Relaxed structures from a DFT study of an interstitial N2 molecule in amorphous In-Ga-Zn oxide (In:Ga:Zn = 1:4:1)

They can include metastable forms and reference structures, such as a clean host or a free molecule. Learned potentials proposed many of the starting structures, and made any amorphous part.

A periodic cell (Ga48In12N2O102Zn12), relaxed in r2SCAN:
176
Lattice="12.821 0 0 0 12.821 0 0 0 12.821" pbc="T T T"
O 6.047 4.928 0.112
O 10.903 1.566 0.212
Ga 4.449 1.298 0.301
O 11.876 11.368 0.266
O 6.273 1.866 0.528
O 0.274 7.772 0.518
O 10.459 8.941 0.492
In 3.659 11.166 0.462
O 8.781 3.758 0.582
O 1.421 4.854 0.588
Ga 12.71 1.549 0.654
In 4.52 6.289 0.704
O 2.796 7.408 0.758
Ga 6.933 3.562 0.949
O 10.633 6.199 0.853
Zn 7.675 7.226 0.925
O 3.518 2.815 1.202
O 1.714 10.36 1.191
Ga 7.422 0.577 1.389
O 7.774 9.052 1.532
O 3.815 0.113 1.639
O 0.732 0.194 1.572
Ga 11.559 7.708 1.573
Ga 9.565 5.011 1.755
O 5.88 7.413 1.848
Ga 1.503 8.601 1.775
Ga 9.432 9.65 1.843
Zn 10.083 2.178 1.938
Ga 0.118 11.212 1.852
O 0.019 2.87 2.027
O 4.497 10.118 2.143
Ga 0.581 4.65 2.228
Ga 6.087 9.203 2.362
O 12.461 9.261 2.446
Zn 2.346 0.88 2.549
O 8.338 1.698 2.488
O 8.282 6.104 2.494
O 6.574 12.355 2.613
O 9.451 11.244 2.73
O 6.577 3.788 2.753
O 4.231 5.467 2.794
O 12.512 6.22 2.762
O 10.436 3.902 2.881
Zn 3.53 3.62 3.008
O 11.054 1.005 3.129
Zn 6.239 5.671 3.053
O 10.161 8.423 3.137
O 1.849 8.021 3.535
Ga 12.524 1.945 3.61
O 1.745 4.361 3.596
Zn 5.197 0.545 3.677
O 12.207 11.427 3.654
Ga 7.814 11.519 3.714
Ga 7.55 2.634 3.856
O 6.871 9.933 3.926
Ga 3.843 10.399 3.86
O 3.682 1.865 3.958
Ga 11.407 9.632 4.045
O 2.058 10.887 4.137
O 1.196 1.022 4.177
In 3.391 6.8 4.169
Ga 10.538 12.394 4.168
In 8.767 7.099 4.262
Ga 12.224 6.682 4.496
O 4.413 8.68 4.455
Ga 10.385 4.133 4.737
O 6.572 6.621 4.691
O 6.461 1.577 4.828
O 10.502 6.043 4.763
O 4.556 11.836 4.768
O 8.794 12.59 4.836
O 12.074 3.081 5.015
O 8.636 3.525 5.02
Ga 0.755 12.18 5.009
O 12.259 8.375 5.157
In 1.33 9.296 5.255
Zn 1.099 4.259 5.399
O 10.493 10.456 5.483
Ga 2.871 1.515 5.601
In 6.263 8.74 5.568
O 11.699 0.217 5.684
O 8.319 8.355 5.784
O 2.71 5.78 5.873
O 0.092 5.936 6.145
Ga 6.188 5.799 6.33
O 0.358 10.879 6.33
O 1.947 0.094 6.397
Zn 5.768 2.451 6.388
O 2.302 3.104 6.438
O 5.12 4.31 6.375
Ga 11.556 1.932 6.566
Ga 4.875 12.021 6.565
O 10.498 4.27 6.658
O 2.465 8.332 6.681
In 8.334 0.409 6.814
O 4.381 1.072 6.752
O 9.781 1.868 6.943
O 7.827 5.328 6.898
O 5.106 9.97 6.934
O 6.684 12.04 6.882
Ga 8.781 3.509 7.024
In 9.813 9.01 7.018
Ga 11.38 11.495 6.962
O 5.4 7.308 7.053
Ga 3.466 4.481 7.173
Ga 11.338 5.755 7.243
Ga 1.55 6.794 7.252
O 7.304 2.37 7.611
Ga 4.09 8.509 7.553
O 12.655 2.61 7.826
O 10.065 6.986 7.809
O 9.71 11.974 7.802
Ga 1.29 12.363 8.014
O 11.309 9.946 8.167
O 12.311 12.659 8.231
O 8.294 9.658 8.337
Zn 1.721 2.549 8.354
O 2.542 5.674 8.373
Ga 8.638 5.91 8.439
O 0.397 7.791 8.412
In 6.406 10.79 8.569
O 3.658 3.299 8.734
O 4.47 11.858 8.655
Zn 4.271 1.053 8.764
O 12.117 5.272 8.806
O 8.819 4.132 8.946
Ga 0.107 9.533 8.907
O 1.522 10.736 8.869
O 2.243 0.768 9.181
O 3.7 8.744 9.307
Ga 7.287 3.018 9.426
Ga 12.1 3.568 9.433
Ga 9.264 11.232 9.472
O 7.685 6.83 9.685
O 7.59 12.048 9.724
Ga 11.546 0.468 9.769
O 5.686 1.829 9.867
Zn 12.44 6.79 9.932
Ga 8.044 8.611 9.876
O 11.043 2.192 10.002
O 1.073 3.518 9.996
Ga 2.112 5.028 10.05
In 3.248 10.811 10.026
O 6.333 9.28 10.056
O 6.147 4.39 10.157
Ga 4.554 3.321 10.394
O 10.368 12.192 10.617
O 9.371 9.662 10.652
Ga 4.831 8.502 10.766
O 12.533 9.837 10.804
O 8.082 2.157 10.853
O 1.286 6.437 10.875
O 0.101 0.212 10.973
O 10.979 7.419 10.957
Ga 1.878 0.946 11.061
In 6.863 0.469 11.219
O 10.855 4.566 11.247
Ga 6.715 5.802 11.236
O 3.389 4.575 11.373
O 3.522 1.985 11.514
Ga 10.918 9.166 11.535
In 9.83 2.848 11.614
O 5.319 7.004 11.619
O 2.209 11.9 11.646
O 3.931 9.795 11.708
Ga 0.338 11.357 11.725
Ga 10.12 6.089 11.872
O 8.28 6.391 12.146
N 7.21 10.537 12.149
O 5.083 12.603 12.146
O 1.148 2.157 12.324
Ga 2.471 3.425 12.624
Zn 10.256 12.475 12.563
Ga 1.428 6.556 12.656
N 6.354 10.403 12.814
O 8.363 12.807 12.794

A periodic cell (Ga48In12N2O102Zn12), relaxed in HSE06:
176
Lattice="12.821 0 0 0 12.821 0 0 0 12.821" pbc="T T T"
O 6.032 4.955 0.14
O 10.898 1.584 0.204
Ga 4.451 1.289 0.289
O 11.884 11.381 0.255
O 6.261 1.886 0.547
O 0.282 7.752 0.53
O 10.467 8.963 0.489
In 3.65 11.157 0.453
Ga 12.706 1.562 0.643
O 8.759 3.776 0.588
O 1.431 4.845 0.595
In 4.528 6.324 0.726
O 2.795 7.402 0.749
O 10.598 6.231 0.877
Ga 6.919 3.579 0.963
Zn 7.673 7.234 0.95
O 3.512 2.804 1.198
O 1.716 10.359 1.202
Ga 7.41 0.598 1.391
O 7.776 9.065 1.543
O 3.779 0.1 1.587
O 0.713 0.207 1.57
Ga 11.559 7.719 1.569
Ga 9.55 5.015 1.761
Ga 1.498 8.6 1.775
Ga 9.439 9.646 1.848
Ga 0.119 11.22 1.837
Zn 10.081 2.181 1.944
O 5.878 7.433 1.866
O 12.815 2.873 2.02
O 4.508 10.132 2.145
Ga 0.582 4.642 2.229
Ga 6.093 9.219 2.37
O 12.461 9.258 2.435
Zn 2.346 0.876 2.539
O 8.33 1.714 2.491
O 8.28 6.114 2.514
O 6.583 12.379 2.628
O 9.453 11.235 2.739
O 6.575 3.802 2.766
O 4.224 5.489 2.811
O 12.52 6.205 2.771
O 10.419 3.909 2.883
Zn 3.53 3.621 2.998
O 11.048 0.997 3.13
Zn 6.234 5.683 3.072
O 10.169 8.425 3.138
O 1.869 8.033 3.529
Ga 12.522 1.933 3.598
O 1.738 4.323 3.59
O 12.212 11.418 3.644
Zn 5.22 0.553 3.726
Ga 7.819 11.518 3.707
Ga 7.553 2.65 3.86
O 6.862 9.945 3.934
Ga 3.856 10.403 3.863
O 3.679 1.847 3.957
Ga 11.42 9.629 4.042
O 1.188 1.011 4.167
In 3.394 6.818 4.178
O 2.076 10.883 4.156
Ga 10.541 12.384 4.163
In 8.78 7.103 4.268
Ga 12.222 6.679 4.495
O 4.416 8.685 4.466
Ga 10.382 4.131 4.737
O 6.587 6.626 4.708
O 6.471 1.604 4.845
O 10.503 6.044 4.767
O 4.565 11.831 4.786
O 8.8 12.568 4.843
O 12.059 3.066 5.001
O 8.638 3.528 5.028
Ga 0.759 12.177 5.003
O 12.289 8.374 5.133
In 1.343 9.298 5.254
Zn 1.111 4.263 5.396
O 10.507 10.44 5.484
Ga 2.879 1.51 5.603
In 6.27 8.736 5.566
O 11.693 0.202 5.678
O 8.325 8.37 5.765
O 2.706 5.791 5.866
O 0.088 5.938 6.147
Ga 6.191 5.804 6.339
O 0.366 10.88 6.319
O 1.934 0.107 6.396
Zn 5.774 2.456 6.416
O 2.316 3.105 6.43
O 5.121 4.321 6.384
Ga 11.549 1.919 6.536
Ga 4.89 12.018 6.577
O 10.498 4.267 6.654
O 2.462 8.335 6.687
In 8.352 0.399 6.808
O 4.382 1.064 6.758
O 9.781 1.863 6.934
O 7.819 5.324 6.915
O 5.13 9.97 6.935
O 6.688 12.067 6.922
Ga 8.783 3.507 7.029
O 5.397 7.315 7.043
In 9.798 9.017 7.018
Ga 11.384 11.482 6.956
Ga 3.466 4.487 7.168
Ga 11.329 5.754 7.237
Ga 1.545 6.798 7.256
Ga 4.096 8.519 7.545
O 7.316 2.371 7.624
O 12.665 2.575 7.791
O 10.056 6.985 7.79
O 9.71 11.959 7.802
Ga 1.281 12.355 8.007
O 11.317 9.927 8.14
O 12.305 12.644 8.23
Zn 1.743 2.531 8.335
O 8.281 9.653 8.326
O 2.53 5.666 8.363
Ga 8.641 5.908 8.443
O 0.399 7.777 8.432
In 6.408 10.792 8.581
O 3.667 3.306 8.728
O 4.468 11.837 8.659
Zn 4.28 1.032 8.775
O 12.076 5.253 8.808
O 8.818 4.132 8.943
Ga 0.101 9.521 8.905
O 1.513 10.729 8.861
O 2.243 0.755 9.175
O 3.712 8.749 9.299
Ga 7.295 3.02 9.435
Ga 12.122 3.533 9.365
Ga 9.263 11.238 9.476
O 7.7 6.831 9.692
O 7.588 12.027 9.749
Ga 11.545 0.476 9.76
O 5.691 1.831 9.869
Zn 12.429 6.755 9.946
Ga 8.041 8.613 9.863
O 11.054 2.203 9.999
O 1.075 3.507 9.954
Ga 2.112 5.011 10.039
In 3.233 10.799 10.013
O 6.335 9.279 10.054
O 6.157 4.38 10.19
Ga 4.556 3.314 10.386
O 9.381 9.658 10.624
O 10.367 12.205 10.61
O 8.097 2.15 10.85
Ga 4.833 8.511 10.763
O 12.521 9.84 10.794
O 1.277 6.4 10.884
O 0.102 0.215 10.956
O 10.974 7.416 10.971
Ga 1.881 0.937 11.056
In 6.877 0.472 11.22
O 10.813 4.589 11.294
Ga 6.699 5.809 11.255
O 3.379 4.545 11.356
O 3.522 1.966 11.51
Ga 10.912 9.163 11.527
In 9.831 2.865 11.606
O 5.302 7.01 11.62
O 2.196 11.887 11.626
O 3.934 9.811 11.693
Ga 0.324 11.364 11.704
Ga 10.091 6.11 11.896
O 5.118 12.611 12.146
O 8.255 6.416 12.156
N 7.244 10.511 12.166
O 1.147 2.156 12.311
Ga 2.474 3.414 12.622
Zn 10.251 12.499 12.553
Ga 1.432 6.54 12.659
N 6.365 10.407 12.796
O 8.351 12.813 12.806
